Relaxed structures: Fm-3m Xe(111) on F-43m InP(111)B

4 cells of Xe(111) on 4 of InP(111)B, with [1-10] along [10-1]; the film is strained by −3.8% and −3.8% in the plane and +2.2% along its normal. The learned potential PET-MAD placed the film on the substrate, for up to three pairs of terminations. DFT then relaxed up to 6 Å on each side of the interface, with the rest of the substrate held and the rest of the film rigid, and the same atoms of each slab alone.

The interface (In28P28Xe24), relaxed in r2SCAN+rVV10:
80
Lattice="8.3241 0 0 -4.162 7.2089 0 0 0 56" pbc="T T F"
In 4.173 2.575 6.64
In -2.222 5.916 6.639
In 2.248 5.921 6.638
P 0.015 0.289 6.756
P -1.818 3.456 6.755
P 1.844 3.461 6.752
P 0.013 7.205 6.824
In 0.009 0.018 9.344
In -2.058 3.595 9.344
In 2.071 3.595 9.341
In 0.01 7.208 9.434
P 2.083 1.206 10.232
P 6.259 1.204 10.232
P 0.007 4.796 10.232
P 4.169 4.805 10.213
In 2.081 1.202 12.772
In 6.243 1.202 12.772
In 0 4.806 12.772
In 4.162 4.806 12.772
P 0 2.403 13.622
P 4.162 2.403 13.622
P -2.081 6.007 13.622
P 2.081 6.007 13.622
In 0 2.403 16.17
In 4.162 2.403 16.17
In -2.081 6.007 16.17
In 2.081 6.007 16.17
P 0 0 17.02
P 4.162 0 17.02
P -2.081 3.604 17.02
P 2.081 3.604 17.02
In 0 0 19.569
In 4.162 0 19.569
In -2.081 3.604 19.569
In 2.081 3.604 19.569
P 2.081 1.202 20.418
P 6.243 1.202 20.418
P 0 4.806 20.418
P 4.162 4.806 20.418
In 2.081 1.202 22.967
In 6.243 1.202 22.967
In 0 4.806 22.967
In 4.162 4.806 22.967
P -0.003 2.405 23.749
P 4.165 2.404 23.755
P -2.081 6.004 23.755
P 2.079 6.007 23.992
In -0.163 2.495 26.274
In 4.307 2.497 26.28
In -2.09 5.833 26.281
In 2.064 6.016 26.684
P 0.106 0.069 27.21
P 4.03 0.077 27.223
P 2.073 3.477 27.209
P 6.237 3.607 27.468
In 2.06 1.213 28.477
Xe 2.031 6.025 31.02
Xe -0.055 2.421 31.283
Xe 4.147 2.436 31.314
Xe -2.124 5.988 31.308
Xe 2.049 1.221 34.896
Xe 6.216 1.212 34.872
Xe -0.027 4.828 34.878
Xe 4.122 4.828 34.884
Xe 4.133 0.025 38.479
Xe 8.295 0.025 38.479
Xe 2.052 3.63 38.479
Xe 6.214 3.63 38.479
Xe -0.029 2.428 42.09
Xe 4.133 2.428 42.09
Xe -2.11 6.033 42.09
Xe 2.052 6.033 42.09
Xe 2.053 1.221 45.697
Xe 6.215 1.221 45.697
Xe -0.028 4.826 45.697
Xe 4.134 4.826 45.697
Xe 4.134 0.024 49.304
Xe 8.296 0.024 49.304
Xe 2.053 3.628 49.304
Xe 6.215 3.628 49.304

The strained slab of Fm-3m Xe(111) alone (Xe24), relaxed in r2SCAN+rVV10:
24
Lattice="8.3241 0 0 -4.162 7.2089 0 0 0 32" pbc="T T F"
Xe 2.03 6.036 6.947
Xe -0.039 2.432 6.961
Xe 4.125 2.432 6.95
Xe -2.13 6.038 6.959
Xe 2.032 1.232 10.597
Xe 6.196 1.229 10.594
Xe -0.05 4.834 10.594
Xe 4.117 4.833 10.586
Xe 4.134 0.028 14.228
Xe 8.296 0.028 14.228
Xe 2.053 3.633 14.228
Xe 6.215 3.633 14.228
Xe -0.028 2.431 17.839
Xe 4.134 2.431 17.839
Xe -2.109 6.036 17.839
Xe 2.053 6.036 17.839
Xe 2.054 1.224 21.446
Xe 6.216 1.224 21.446
Xe -0.027 4.829 21.446
Xe 4.135 4.829 21.446
Xe 4.135 0.027 25.053
Xe 8.297 0.027 25.053
Xe 2.054 3.631 25.053
Xe 6.216 3.631 25.053

The interface (In28P28Xe24), relaxed in r2SCAN+rVV10:
80
Lattice="8.3241 0 0 -4.162 7.2089 0 0 0 60.48" pbc="T T F"
P -2.079 6.01 7.834
In -2.077 3.839 9.402
In -3.952 7.098 9.409
In -0.203 7.091 9.409
P 6.247 1.202 9.992
In 2.088 3.614 10.293
P 2.087 1.191 10.583
P -0.014 4.817 10.582
P 4.189 4.822 10.584
In 6.242 1.203 12.772
In 2.081 1.203 13.108
In 0.002 4.806 13.108
In 4.161 4.806 13.109
P 0 2.403 13.868
P 4.162 2.403 13.868
P -2.081 6.007 13.868
P 2.081 6.007 13.868
In 0 2.403 16.417
In 4.162 2.403 16.417
In -2.081 6.007 16.417
In 2.081 6.007 16.417
P 0 0 17.267
P 4.162 0 17.267
P -2.081 3.604 17.267
P 2.081 3.604 17.267
In 0 0 19.815
In 4.162 0 19.815
In -2.081 3.604 19.815
In 2.081 3.604 19.815
P 2.081 1.202 20.665
P 6.243 1.202 20.665
P 0 4.806 20.665
P 4.162 4.806 20.665
In 2.081 1.202 23.214
In 6.243 1.202 23.214
In 0 4.806 23.214
In 4.162 4.806 23.214
P 0 2.403 24.063
P 4.162 2.403 24.063
P -2.081 6.007 24.063
P 2.081 6.007 24.063
In -0.007 2.38 26.614
In 4.151 2.404 26.624
In -2.105 6.016 26.613
In 2.092 6.018 26.613
P 4.156 7.206 27.429
P -2.057 3.619 27.479
P 2.041 3.623 27.476
P -0.005 7.173 27.478
In 4.148 0.473 29.988
In 2.477 3.364 29.98
In 5.818 3.363 29.988
In 4.156 7.203 29.979
P 2.002 1.166 31.074
P 6.302 1.155 31.067
P 4.143 4.876 31.07
Xe 2.067 3.579 34.517
Xe 6.239 3.577 34.518
Xe -0.008 7.172 34.516
Xe 4.15 7.184 34.508
Xe -0.014 2.324 38.128
Xe 4.153 2.326 38.13
Xe -2.087 5.93 38.133
Xe 2.073 5.929 38.135
Xe 2.079 1.113 41.724
Xe 6.241 1.113 41.724
Xe -0.002 4.718 41.724
Xe 4.16 4.718 41.724
Xe 2.079 3.516 45.335
Xe 6.241 3.516 45.335
Xe -0.002 7.121 45.335
Xe 4.16 7.121 45.335
Xe -0.001 2.309 48.942
Xe 4.161 2.309 48.942
Xe -2.082 5.914 48.942
Xe 2.08 5.914 48.942
Xe 2.081 1.112 52.549
Xe 6.243 1.112 52.549
Xe 0 4.716 52.549
Xe 4.162 4.716 52.549
